Relaxed structures from a DFT study of these cases:
- MoCl5 adsorbed on a full inhibitor layer of (dimethylamino)trimethylsilane (bound by SiMe3(NMe2) → SiC3H9* + C2H6N*; 1.3 per nm²) on bare C54-TiSi2(001)
- the reaction MoCl5 → MoCl4* + Cl* at a full inhibitor layer of (dimethylamino)trimethylsilane (bound by SiMe3(NMe2) → SiC3H9* + C2H6N*; 1.3 per nm²) on bare C54-TiSi2(001)
- MoCl5 adsorbed on a full inhibitor layer of (dimethylamino)trimethylsilane (bound by SiMe3(NMe2) → SiC3H9* + C2H6N*; 1.3 per nm²), less one molecule per cell, on bare C54-TiSi2(001)

They can include metastable forms and reference structures, such as a clean host or a free molecule. Learned potentials proposed many of the starting structures, and made any amorphous part.

A slab (C10Cl5H30MoN2Si66Ti32, net moment 0.7 μB), relaxed in r2SCAN+rVV10 with the first 48 atoms held:
146
Lattice="12.5473 0 0 -1.763 12.492 0 0 0 25" pbc="T T F"
Si 4.962 0.254 6
Ti 2.242 0.781 6
Si 12.07 1.307 6
Si 9.447 1.816 6
Ti 6.727 2.342 6
Si 4.008 2.869 6
Si 1.384 3.377 6
Ti 11.212 3.904 6
Si 8.493 4.43 6
Si 5.869 4.939 6
Ti 3.15 5.465 6
Si 0.43 5.992 6
Si 10.354 6.5 6
Ti 7.634 7.027 6
Si 4.915 7.553 6
Si 2.292 8.062 6
Ti -0.428 8.588 6
Si 9.4 9.115 6
Si 6.776 9.623 6
Ti 4.057 10.15 6
Si 1.338 10.676 6
Si -1.286 11.184 6
Ti 8.542 11.711 6
Si 5.822 12.238 6
Ti 0 0 8.127
Si 9.828 0.527 8.127
Si 7.204 1.035 8.127
Ti 4.485 1.562 8.127
Si 1.765 2.088 8.127
Si 11.689 2.596 8.127
Ti 8.97 3.123 8.127
Si 6.25 3.65 8.127
Si 3.627 4.158 8.127
Ti 0.907 4.684 8.127
Si 10.735 5.211 8.127
Si 8.112 5.719 8.127
Ti 5.392 6.246 8.127
Si 2.673 6.773 8.127
Si 0.049 7.281 8.127
Ti 9.877 7.808 8.127
Si 7.158 8.334 8.127
Si 4.534 8.842 8.127
Ti 1.815 9.369 8.127
Si -0.905 9.896 8.127
Si 9.019 10.404 8.127
Ti 6.299 10.931 8.127
Si 3.58 11.457 8.127
Si 0.956 11.965 8.127
Si 3.56 0.472 10.247
Si 1.813 5.778 10.227
Ti -0.872 6.242 10.197
Si 0.918 8.297 10.216
Si 5.404 9.897 10.222
Si 7.195 12.009 10.218
Si 0.906 1.039 10.29
Si 8.074 2.065 10.272
Si 5.406 2.608 10.262
Ti 2.684 3.135 10.29
Si -0.024 3.684 10.299
Si 9.935 4.14 10.286
Ti 7.186 4.689 10.342
Si 4.463 5.213 10.301
Si 8.973 6.738 10.288
Si 6.324 7.272 10.255
Si 10.82 8.823 10.288
Si 2.693 10.427 10.273
Ti -0.007 10.953 10.335
Si 9.853 11.455 10.283
Ti 4.514 12.477 10.284
Ti 10.785 1.57 10.368
Ti 3.63 7.788 10.371
Ti 8.107 9.328 10.373
Si 0.506 9.465 12.211
Si 7.618 10.889 12.246
Si 5.736 1.337 12.319
Si 3.168 1.651 12.254
Si 2.241 4.68 12.254
Si 11.133 7.438 12.306
Ti 5.834 8.62 12.321
Si 3.108 9.278 12.319
Si 5.037 11.047 12.297
Si 11.409 0.13 12.396
Ti 8.507 0.792 12.433
Ti 0.495 2.379 12.434
Si 7.717 3.271 12.363
Ti 4.918 3.824 12.445
Si -0.475 4.998 12.367
Ti 9.387 5.402 12.443
Si 6.58 6.152 12.365
Ti 1.3 7.058 12.443
Ti 10.269 10.077 12.469
Si 10.441 2.944 12.595
Si 8.628 7.926 12.622
Ti 2.247 11.705 12.561
Si -0.394 12.346 12.609
Si 4.076 6.405 12.727
H 1.666 2.765 14.191
N 9.174 8.916 14.178
N 0.398 11.825 14.208
H -0.518 9.892 14.277
Mo 6.698 2.263 14.431
H 1.192 8.131 14.449
H 7.36 10.042 14.386
Cl 5.413 0.002 14.674
Cl 7.943 4.534 14.683
H 10.846 7.69 14.713
Cl 8.591 0.768 14.776
H 2.914 1.221 14.835
Cl 4.628 3.499 14.762
Si 11.561 2.657 14.875
C 0.885 3.128 14.89
H 0.965 4.213 14.907
H 1.071 6.38 14.863
C -0.217 10.713 14.942
Si 3.507 7.092 14.972
H 5.389 8.755 15.032
H 3.854 9.622 15.034
C 8.144 9.586 14.997
C 1.612 7.316 15.066
C 2.415 0.346 15.244
C 9.988 8.181 15.172
H 10.933 5.035 15.416
C 4.356 8.728 15.405
H 11.482 0.186 15.47
H -1.102 11.056 15.495
H 8.588 10.387 15.597
H 1.476 0.638 15.718
H 9.386 7.416 15.678
H 7.672 8.869 15.678
H 0.491 10.286 15.661
H 1.237 2.742 15.849
C 10.932 4.076 15.939
H 10.354 8.88 15.93
C 11.431 1.14 15.998
H 1.311 12.423 16.009
H 1.331 7.591 16.088
H 9.927 3.879 16.309
C 3.851 5.986 16.448
H 3.248 5.079 16.456
H 4.897 5.69 16.532
H 4.435 8.816 16.494
H 10.493 1.169 16.551
H 12.245 1.181 16.727
H 11.612 4.152 16.795
Cl 6.703 2.281 16.852
H 3.588 6.577 17.332

A slab (C10Cl5H30MoN2Si66Ti32, net moment 0.5 μB), relaxed in r2SCAN+rVV10 with the first 48 atoms held:
146
Lattice="12.5473 0 0 -1.763 12.492 0 0 0 25" pbc="T T F"
Si 4.962 0.254 6
Ti 2.242 0.781 6
Si 12.07 1.307 6
Si 9.447 1.816 6
Ti 6.727 2.342 6
Si 4.008 2.869 6
Si 1.384 3.377 6
Ti 11.212 3.904 6
Si 8.493 4.43 6
Si 5.869 4.939 6
Ti 3.15 5.465 6
Si 0.43 5.992 6
Si 10.354 6.5 6
Ti 7.634 7.027 6
Si 4.915 7.553 6
Si 2.292 8.062 6
Ti -0.428 8.588 6
Si 9.4 9.115 6
Si 6.776 9.623 6
Ti 4.057 10.15 6
Si 1.338 10.676 6
Si -1.286 11.184 6
Ti 8.542 11.711 6
Si 5.822 12.238 6
Ti 0 0 8.127
Si 9.828 0.527 8.127
Si 7.204 1.035 8.127
Ti 4.485 1.562 8.127
Si 1.765 2.088 8.127
Si 11.689 2.596 8.127
Ti 8.97 3.123 8.127
Si 6.25 3.65 8.127
Si 3.627 4.158 8.127
Ti 0.907 4.684 8.127
Si 10.735 5.211 8.127
Si 8.112 5.719 8.127
Ti 5.392 6.246 8.127
Si 2.673 6.773 8.127
Si 0.049 7.281 8.127
Ti 9.877 7.808 8.127
Si 7.158 8.334 8.127
Si 4.534 8.842 8.127
Ti 1.815 9.369 8.127
Si -0.905 9.896 8.127
Si 9.019 10.404 8.127
Ti 6.299 10.931 8.127
Si 3.58 11.457 8.127
Si 0.956 11.965 8.127
Si 8.063 2.069 10.238
Si 5.38 2.619 10.247
Si 1.809 5.763 10.249
Si 5.403 9.893 10.213
Si 7.189 12.018 10.235
Ti 6.271 0.001 10.293
Si 3.579 0.505 10.283
Si 0.914 1.023 10.303
Ti 10.765 1.584 10.328
Ti 2.693 3.111 10.336
Si -0.002 3.631 10.28
Si 9.923 4.113 10.265
Ti 7.189 4.692 10.284
Si 4.458 5.212 10.29
Ti 11.665 6.233 10.269
Si 8.972 6.751 10.254
Si 6.312 7.274 10.251
Ti 3.623 7.78 10.341
Si 0.907 8.332 10.255
Si 10.808 8.842 10.282
Si 2.694 10.418 10.254
Si 9.84 11.473 10.285
Ti 8.09 9.339 10.377
Ti -0.001 10.964 10.357
Si 11.428 0.263 12.343
Si 5.859 1.458 12.293
Si 7.793 3.264 12.259
Si 2.293 4.653 12.286
Ti 9.45 5.419 12.329
Si 11.11 7.576 12.327
Ti 5.864 8.635 12.316
Si 3.141 9.238 12.299
Si 0.574 9.524 12.294
Si 7.617 10.919 12.281
Si 5.061 11.039 12.277
Si 3.196 1.65 12.401
Ti 5.001 3.893 12.441
Si -0.4 4.823 12.358
Si 6.659 6.166 12.354
Ti 8.439 0.783 12.474
Ti 0.603 2.377 12.461
Ti 1.317 7.059 12.468
Ti 10.182 10.107 12.471
Ti 2.37 11.741 12.468
Si 8.581 7.842 12.566
Si 10.393 2.864 12.662
Si 4.121 6.489 12.709
Si -0.424 12.282 12.777
N 8.707 8.583 14.236
H 6.807 9.56 14.179
H -1.279 9.7 14.162
H 1.009 8.06 14.449
H 9.974 11 14.377
Mo 4.674 1.626 14.46
N -0.539 11.66 14.487
Cl 2.288 2.694 14.65
H 0.948 6.251 14.638
Cl 7.192 0.849 14.692
Cl 5.436 3.908 14.74
C 11.013 10.668 14.674
Cl 2.636 11.69 14.799
H 10.439 7.546 14.88
C 7.433 8.944 14.851
H 9.032 4.885 15.024
Si 3.362 7.05 14.969
C 1.448 7.182 14.955
H 4.239 9.463 14.968
Si 10.391 2.792 15.092
H 7.968 3.481 15.202
H 6.878 8.047 15.162
H 10.066 0.28 15.261
C 9.476 7.883 15.269
H -0.506 4.649 15.429
C 8.925 3.9 15.505
H 8.929 7.008 15.645
H 2.369 0.48 15.696
C 4.028 8.664 15.678
H 7.573 9.581 15.732
H 10.909 10.379 15.722
C -0.279 12.358 15.743
C 10.238 1.112 15.946
H 0.202 3.115 15.95
C 11.827 3.69 15.907
H 0.644 0.506 16.04
H 1.143 7.306 15.999
H 9.65 8.548 16.122
H 3.176 4.838 16.184
H 4.943 8.445 16.234
C 3.602 5.823 16.367
H 3.306 9.061 16.398
H 11.153 0.903 16.504
H -0.111 11.618 16.531
H 8.887 4.083 16.585
H 4.649 5.692 16.635
H 9.405 1.127 16.652
Cl 4.645 1.666 16.882
H 11.519 3.896 16.938
H 3.089 6.266 17.229

A slab (C10Cl5H30MoN2Si66Ti32, net moment 0.7 μB), relaxed in r2SCAN+rVV10 with the first 48 atoms held:
146
Lattice="12.5473 0 0 -1.763 12.492 0 0 0 25" pbc="T T F"
Si 4.962 0.254 6
Ti 2.242 0.781 6
Si 12.07 1.307 6
Si 9.447 1.816 6
Ti 6.727 2.342 6
Si 4.008 2.869 6
Si 1.384 3.377 6
Ti 11.212 3.904 6
Si 8.493 4.43 6
Si 5.869 4.939 6
Ti 3.15 5.465 6
Si 0.43 5.992 6
Si 10.354 6.5 6
Ti 7.634 7.027 6
Si 4.915 7.553 6
Si 2.292 8.062 6
Ti -0.428 8.588 6
Si 9.4 9.115 6
Si 6.776 9.623 6
Ti 4.057 10.15 6
Si 1.338 10.676 6
Si -1.286 11.184 6
Ti 8.542 11.711 6
Si 5.822 12.238 6
Ti 0 0 8.127
Si 9.828 0.527 8.127
Si 7.204 1.035 8.127
Ti 4.485 1.562 8.127
Si 1.765 2.088 8.127
Si 11.689 2.596 8.127
Ti 8.97 3.123 8.127
Si 6.25 3.65 8.127
Si 3.627 4.158 8.127
Ti 0.907 4.684 8.127
Si 10.735 5.211 8.127
Si 8.112 5.719 8.127
Ti 5.392 6.246 8.127
Si 2.673 6.773 8.127
Si 0.049 7.281 8.127
Ti 9.877 7.808 8.127
Si 7.158 8.334 8.127
Si 4.534 8.842 8.127
Ti 1.815 9.369 8.127
Si -0.905 9.896 8.127
Si 9.019 10.404 8.127
Ti 6.299 10.931 8.127
Si 3.58 11.457 8.127
Si 0.956 11.965 8.127
Si 3.558 0.474 10.248
Si 1.818 5.772 10.231
Ti -0.873 6.242 10.197
Si 0.927 8.289 10.217
Si 5.404 9.898 10.22
Si 7.193 12.012 10.216
Si 0.907 1.037 10.29
Si 8.072 2.066 10.271
Si 5.402 2.613 10.264
Ti 2.683 3.136 10.29
Si -0.022 3.682 10.298
Si 9.935 4.138 10.285
Ti 7.185 4.69 10.343
Si 4.461 5.216 10.3
Si 8.973 6.734 10.286
Si 6.319 7.272 10.252
Si 10.818 8.826 10.289
Si 2.696 10.427 10.273
Ti -0.006 10.954 10.334
Si 9.853 11.454 10.285
Ti 4.512 12.479 10.286
Ti 10.785 1.57 10.368
Ti 3.63 7.79 10.36
Ti 8.106 9.327 10.375
Si 0.498 9.461 12.206
Si 7.624 10.896 12.244
Si 5.731 1.343 12.32
Si 3.168 1.652 12.256
Si 2.234 4.672 12.263
Si 11.134 7.444 12.306
Ti 5.843 8.623 12.313
Si 3.111 9.266 12.318
Si 5.043 11.047 12.296
Si 11.409 0.131 12.397
Ti 8.504 0.792 12.43
Ti 0.497 2.377 12.432
Si 7.718 3.271 12.364
Ti 4.914 3.831 12.45
Si -0.467 4.993 12.363
Ti 9.392 5.397 12.441
Si 6.59 6.161 12.365
Ti 1.321 7.065 12.452
Ti 10.26 10.073 12.471
Si 10.441 2.936 12.599
Si 8.628 7.91 12.613
Ti 2.252 11.705 12.561
Si -0.393 12.342 12.609
Si 4.057 6.438 12.705
H 1.65 2.732 14.198
N 9.132 8.888 14.178
N 0.391 11.816 14.209
H -0.522 9.882 14.267
Mo 6.701 2.265 14.431
H 0.901 7.93 14.396
H 7.285 9.964 14.356
Cl 5.402 0.013 14.673
Cl 7.946 4.535 14.683
H 10.815 7.687 14.721
Cl 8.584 0.756 14.771
H 2.906 1.209 14.847
Cl 4.637 3.507 14.767
Si 11.546 2.659 14.878
C 0.874 3.113 14.891
H 0.965 4.197 14.896
Si 3.383 7.132 14.938
C -0.231 10.703 14.936
C 8.064 9.515 14.981
H 3.7 9.667 15.006
C 1.478 7.287 15.091
H 0.985 6.315 15.176
C 9.95 8.168 15.178
C 2.405 0.333 15.25
H 5.219 8.811 15.258
H 10.929 5.043 15.404
H 11.449 0.191 15.478
C 4.142 8.782 15.462
H -1.124 11.046 15.476
H 7.592 8.771 15.635
H 8.466 10.318 15.608
H 1.463 0.624 15.72
H 9.357 7.396 15.683
H 0.468 10.277 15.663
H 1.222 2.734 15.855
C 10.931 4.088 15.936
H 10.304 8.873 15.937
C 11.403 1.146 16.004
H 1.317 7.801 16.046
H 1.297 12.406 16.016
H 9.93 3.9 16.319
H 3.2 5.065 16.364
C 3.755 6.002 16.39
H 4.814 5.759 16.482
H 4.036 8.877 16.548
H 10.466 1.182 16.557
H 12.218 1.183 16.733
H 11.62 4.171 16.784
Cl 6.724 2.281 16.852
H 3.449 6.553 17.286

A slab (C10Cl5H30MoN2Si66Ti32, net moment 0.5 μB), relaxed in r2SCAN+rVV10 with the first 48 atoms held:
146
Lattice="12.5473 0 0 -1.763 12.492 0 0 0 25" pbc="T T F"
Si 4.962 0.254 6
Ti 2.242 0.781 6
Si 12.07 1.307 6
Si 9.447 1.816 6
Ti 6.727 2.342 6
Si 4.008 2.869 6
Si 1.384 3.377 6
Ti 11.212 3.904 6
Si 8.493 4.43 6
Si 5.869 4.939 6
Ti 3.15 5.465 6
Si 0.43 5.992 6
Si 10.354 6.5 6
Ti 7.634 7.027 6
Si 4.915 7.553 6
Si 2.292 8.062 6
Ti -0.428 8.588 6
Si 9.4 9.115 6
Si 6.776 9.623 6
Ti 4.057 10.15 6
Si 1.338 10.676 6
Si -1.286 11.184 6
Ti 8.542 11.711 6
Si 5.822 12.238 6
Ti 0 0 8.127
Si 9.828 0.527 8.127
Si 7.204 1.035 8.127
Ti 4.485 1.562 8.127
Si 1.765 2.088 8.127
Si 11.689 2.596 8.127
Ti 8.97 3.123 8.127
Si 6.25 3.65 8.127
Si 3.627 4.158 8.127
Ti 0.907 4.684 8.127
Si 10.735 5.211 8.127
Si 8.112 5.719 8.127
Ti 5.392 6.246 8.127
Si 2.673 6.773 8.127
Si 0.049 7.281 8.127
Ti 9.877 7.808 8.127
Si 7.158 8.334 8.127
Si 4.534 8.842 8.127
Ti 1.815 9.369 8.127
Si -0.905 9.896 8.127
Si 9.019 10.404 8.127
Ti 6.299 10.931 8.127
Si 3.58 11.457 8.127
Si 0.956 11.965 8.127
Ti 2.671 3.146 10.184
Si 9.957 4.199 10.23
Ti 11.658 6.248 10.228
Si 0.948 8.274 10.235
Si 10.839 8.864 10.245
Si 7.203 11.964 10.206
Si 0.891 1.081 10.252
Ti 10.727 1.573 10.315
Si 7.946 2.051 10.253
Si -0.043 3.677 10.294
Ti 7.225 4.639 10.343
Si 4.473 5.212 10.287
Si 1.871 5.721 10.292
Si 8.95 6.768 10.255
Si 6.324 7.258 10.279
Ti 3.622 7.767 10.3
Ti 8.139 9.322 10.324
Si 5.37 9.887 10.297
Si 2.72 10.42 10.3
Si 9.865 11.472 10.274
Si 3.526 0.571 10.373
Si 5.448 2.621 10.36
Ti 0.026 10.978 10.352
Ti 4.492 12.474 10.374
Si 9.358 3.032 12.15
Si 11.197 7.611 12.248
Si 0.536 9.437 12.24
Si 7.611 10.783 12.218
Si 2.238 4.423 12.337
Si 6.729 6.084 12.323
Si 3.205 9.185 12.294
Si 11.319 0.154 12.38
Ti 8.463 0.681 12.392
Si 2.951 1.998 12.369
Ti 0.361 2.393 12.391
Si -0.258 5.076 12.409
Ti 9.523 5.602 12.379
Ti 10.351 10.141 12.435
Si 5.284 1.375 12.503
Ti 4.879 3.954 12.524
Ti 1.404 7.07 12.503
Ti 5.851 8.511 12.52
Si 5.104 10.985 12.523
Si -0.464 12.47 12.515
Si 3.951 6.403 12.592
Si 8.673 8.085 12.627
Ti 2.15 11.589 12.656
Si 10.958 3.762 13.771
N 0.252 12.05 14.142
Mo 6.22 0.086 14.227
N 9.331 9.071 14.164
H -0.705 10.148 14.248
H 0.317 7.33 14.308
H 7.788 10.546 14.463
Cl 8.417 1.036 14.696
H 2.923 1.405 14.73
Cl 5.576 4.049 14.699
H 10.603 7.433 14.652
Cl 6.047 8.466 14.772
Si 2.813 6.464 14.909
Cl 2.889 10.86 14.864
C -0.406 10.987 14.895
C 1.177 7.46 14.997
C 8.609 10.066 14.995
C 2.29 0.616 15.135
H 1.35 4.433 15.141
C 10.019 8.212 15.145
H 1.383 8.524 15.112
H 3.056 3.97 15.281
H 9.299 10.851 15.317
H -1.29 11.377 15.414
H 1.352 1.062 15.493
C 2.328 4.742 15.518
H 0.273 10.56 15.641
H 9.282 7.73 15.798
H 10.694 8.805 15.772
H 8.039 3.503 15.947
H 8.375 5.228 15.87
H 0.756 7.081 15.933
H 8.181 9.591 15.879
H 2.826 0.182 15.982
Si 10.495 3.945 16.101
H 3.871 8.316 16.238
C 8.678 4.291 16.345
C 3.723 7.245 16.347
H 10.547 1.465 16.443
Cl 5.847 0.751 16.468
H 11.245 6.298 16.533
H 4.687 6.769 16.52
H 2.273 4.812 16.61
H 12.107 2.212 16.826
C 11.023 2.333 16.9
H -0.008 5.143 16.897
C 11.465 5.312 16.942
H 3.084 7.063 17.217
H 8.471 4.38 17.417
H 10.759 2.347 17.962
H 11.172 5.319 17.997

A slab (C5Cl5H15MoNSi65Ti32, net moment 0.7 μB), relaxed in r2SCAN+rVV10 with the first 48 atoms held:
124
Lattice="12.5473 0 0 -1.763 12.492 0 0 0 25" pbc="T T F"
Si 4.962 0.254 6
Ti 2.242 0.781 6
Si 12.07 1.307 6
Si 9.447 1.816 6
Ti 6.727 2.342 6
Si 4.008 2.869 6
Si 1.384 3.377 6
Ti 11.212 3.904 6
Si 8.493 4.43 6
Si 5.869 4.939 6
Ti 3.15 5.465 6
Si 0.43 5.992 6
Si 10.354 6.5 6
Ti 7.634 7.027 6
Si 4.915 7.553 6
Si 2.292 8.062 6
Ti -0.428 8.588 6
Si 9.4 9.115 6
Si 6.776 9.623 6
Ti 4.057 10.15 6
Si 1.338 10.676 6
Si -1.286 11.184 6
Ti 8.542 11.711 6
Si 5.822 12.238 6
Ti 0 0 8.127
Si 9.828 0.527 8.127
Si 7.204 1.035 8.127
Ti 4.485 1.562 8.127
Si 1.765 2.088 8.127
Si 11.689 2.596 8.127
Ti 8.97 3.123 8.127
Si 6.25 3.65 8.127
Si 3.627 4.158 8.127
Ti 0.907 4.684 8.127
Si 10.735 5.211 8.127
Si 8.112 5.719 8.127
Ti 5.392 6.246 8.127
Si 2.673 6.773 8.127
Si 0.049 7.281 8.127
Ti 9.877 7.808 8.127
Si 7.158 8.334 8.127
Si 4.534 8.842 8.127
Ti 1.815 9.369 8.127
Si -0.905 9.896 8.127
Si 9.019 10.404 8.127
Ti 6.299 10.931 8.127
Si 3.58 11.457 8.127
Si 0.956 11.965 8.127
Si 0.889 1.064 10.238
Si 1.823 5.736 10.23
Ti -0.876 6.221 10.23
Si 0.913 8.314 10.248
Si 5.381 9.923 10.239
Si 7.2 12.01 10.229
Si 3.599 0.495 10.264
Ti 10.748 1.578 10.339
Si 8.046 2.08 10.257
Si 5.395 2.589 10.308
Ti 2.694 3.127 10.303
Si -0.019 3.657 10.312
Si 9.922 4.135 10.271
Ti 7.196 4.695 10.294
Si 4.484 5.189 10.287
Si 8.972 6.755 10.267
Si 6.31 7.285 10.257
Ti 3.619 7.807 10.294
Si 10.819 8.824 10.304
Si 2.716 10.407 10.29
Ti 0.015 10.917 10.298
Si 9.867 11.47 10.283
Ti 4.51 12.485 10.334
Ti 8.103 9.347 10.396
Si 3.165 1.706 12.301
Si 7.745 3.293 12.299
Si 2.217 4.613 12.294
Si 11.203 7.449 12.339
Ti 5.801 8.607 12.328
Si 0.469 9.428 12.328
Si 7.481 10.874 12.273
Si -0.476 12.373 12.285
Si 11.296 0.164 12.383
Ti 8.532 0.818 12.435
Si 5.814 1.393 12.405
Si -0.415 4.952 12.414
Ti 9.443 5.44 12.368
Si 6.748 6.186 12.383
Si 4.168 6.396 12.382
Ti 1.389 7.019 12.381
Si 3.093 9.207 12.39
Si 4.938 11.046 12.402
Ti 0.578 2.352 12.502
Ti 4.95 3.864 12.503
Ti 10.255 10.144 12.474
Ti 2.218 11.737 12.502
Si 10.442 2.9 12.567
Si 8.717 7.934 12.601
N 9.107 8.922 14.164
H 7.122 9.711 14.322
Mo 4.283 1.37 14.475
H 7.748 1.543 14.539
H 8.938 0.181 14.665
Cl 1.887 2.554 14.661
H 10.964 8.013 14.702
Cl 1.081 11.824 14.678
Cl 4.156 11.945 14.701
Cl 5.208 3.648 14.848
Si 10.094 2.448 14.892
C 8.679 1.196 15.014
H 8.571 4.442 15.039
C 7.952 9.378 14.958
C 10.049 8.381 15.166
H 10.266 4.867 15.418
C 9.485 4.109 15.545
H 7.586 8.568 15.6
H 8.222 10.228 15.592
H 11.917 0.91 15.682
H 9.594 7.558 15.73
H 10.319 9.171 15.872
C 11.431 1.82 16.04
H 8.382 1.044 16.057
H -0.336 2.561 16.21
H 9.256 4.048 16.613
Cl 4.231 1.324 16.868
H 10.96 1.601 17.004

A slab (C5Cl5H15MoNSi65Ti32, net moment 0.7 μB), relaxed in r2SCAN+rVV10 with the first 48 atoms held:
124
Lattice="12.5473 0 0 -1.763 12.492 0 0 0 25" pbc="T T F"
Si 4.962 0.254 6
Ti 2.242 0.781 6
Si 12.07 1.307 6
Si 9.447 1.816 6
Ti 6.727 2.342 6
Si 4.008 2.869 6
Si 1.384 3.377 6
Ti 11.212 3.904 6
Si 8.493 4.43 6
Si 5.869 4.939 6
Ti 3.15 5.465 6
Si 0.43 5.992 6
Si 10.354 6.5 6
Ti 7.634 7.027 6
Si 4.915 7.553 6
Si 2.292 8.062 6
Ti -0.428 8.588 6
Si 9.4 9.115 6
Si 6.776 9.623 6
Ti 4.057 10.15 6
Si 1.338 10.676 6
Si -1.286 11.184 6
Ti 8.542 11.711 6
Si 5.822 12.238 6
Ti 0 0 8.127
Si 9.828 0.527 8.127
Si 7.204 1.035 8.127
Ti 4.485 1.562 8.127
Si 1.765 2.088 8.127
Si 11.689 2.596 8.127
Ti 8.97 3.123 8.127
Si 6.25 3.65 8.127
Si 3.627 4.158 8.127
Ti 0.907 4.684 8.127
Si 10.735 5.211 8.127
Si 8.112 5.719 8.127
Ti 5.392 6.246 8.127
Si 2.673 6.773 8.127
Si 0.049 7.281 8.127
Ti 9.877 7.808 8.127
Si 7.158 8.334 8.127
Si 4.534 8.842 8.127
Ti 1.815 9.369 8.127
Si -0.905 9.896 8.127
Si 9.019 10.404 8.127
Ti 6.299 10.931 8.127
Si 3.58 11.457 8.127
Si 0.956 11.965 8.127
Si 3.574 0.511 10.235
Si 2.729 10.414 10.237
Ti 0.036 10.938 10.246
Si 7.209 12.004 10.237
Si 0.922 1.013 10.319
Ti 10.752 1.554 10.31
Si 8.035 2.084 10.285
Si 5.406 2.613 10.268
Ti 2.693 3.108 10.327
Si -0.016 3.6 10.277
Si 9.905 4.119 10.274
Ti 7.208 4.675 10.275
Si 4.487 5.187 10.272
Si 1.81 5.754 10.273
Ti 11.659 6.238 10.261
Si 8.97 6.782 10.275
Si 6.34 7.296 10.274
Ti 3.609 7.82 10.32
Si 0.881 8.361 10.303
Si 10.812 8.873 10.259
Si 5.403 9.876 10.281
Si 9.859 11.456 10.28
Ti 4.51 12.484 10.297
Ti 8.112 9.345 10.377
Si 5.812 1.45 12.349
Si 3.265 1.643 12.318
Si 7.794 3.339 12.343
Si -0.404 4.81 12.328
Si 6.738 6.1 12.332
Si 11.152 7.622 12.268
Si 2.958 9.247 12.313
Si 7.506 10.836 12.272
Si 11.331 0.199 12.353
Si 2.175 4.55 12.353
Ti 9.475 5.456 12.351
Si 4.128 6.407 12.354
Si 0.395 9.662 12.432
Si 4.947 11.023 12.376
Ti 2.277 11.708 12.374
Si -0.417 12.195 12.438
Ti 8.498 0.766 12.461
Ti 0.582 2.378 12.519
Ti 4.941 3.944 12.465
Ti 1.337 7.004 12.473
Ti 5.756 8.518 12.48
Ti 10.274 10.151 12.508
Si 10.386 2.786 12.573
Si 8.692 7.963 12.637
N 9.155 8.939 14.2
H 7.256 9.896 14.422
H 8.283 0.091 14.526
Mo 3.158 5.484 14.475
Cl 1.658 3.325 14.719
Cl 4.68 7.665 14.7
H 10.925 7.83 14.675
Si 10.007 2.093 14.843
Cl 5.079 3.987 14.813
Cl 1.24 6.986 14.821
H 7.499 1.623 15.023
C 8.07 9.492 15.031
C 8.422 1.043 15.08
H 8.849 4.271 15.248
C 10.072 8.296 15.167
H 11.489 0.153 15.402
H 12.308 1.678 15.748
C 9.678 3.726 15.713
H 10.576 4.349 15.686
H 7.647 8.717 15.68
H 8.444 10.308 15.658
C 11.344 1.167 15.781
H 9.547 7.531 15.751
H 10.458 9.05 15.859
H 8.504 0.672 16.107
H 11.044 1.1 16.832
H 9.414 3.561 16.762
Cl 3.173 5.499 16.869
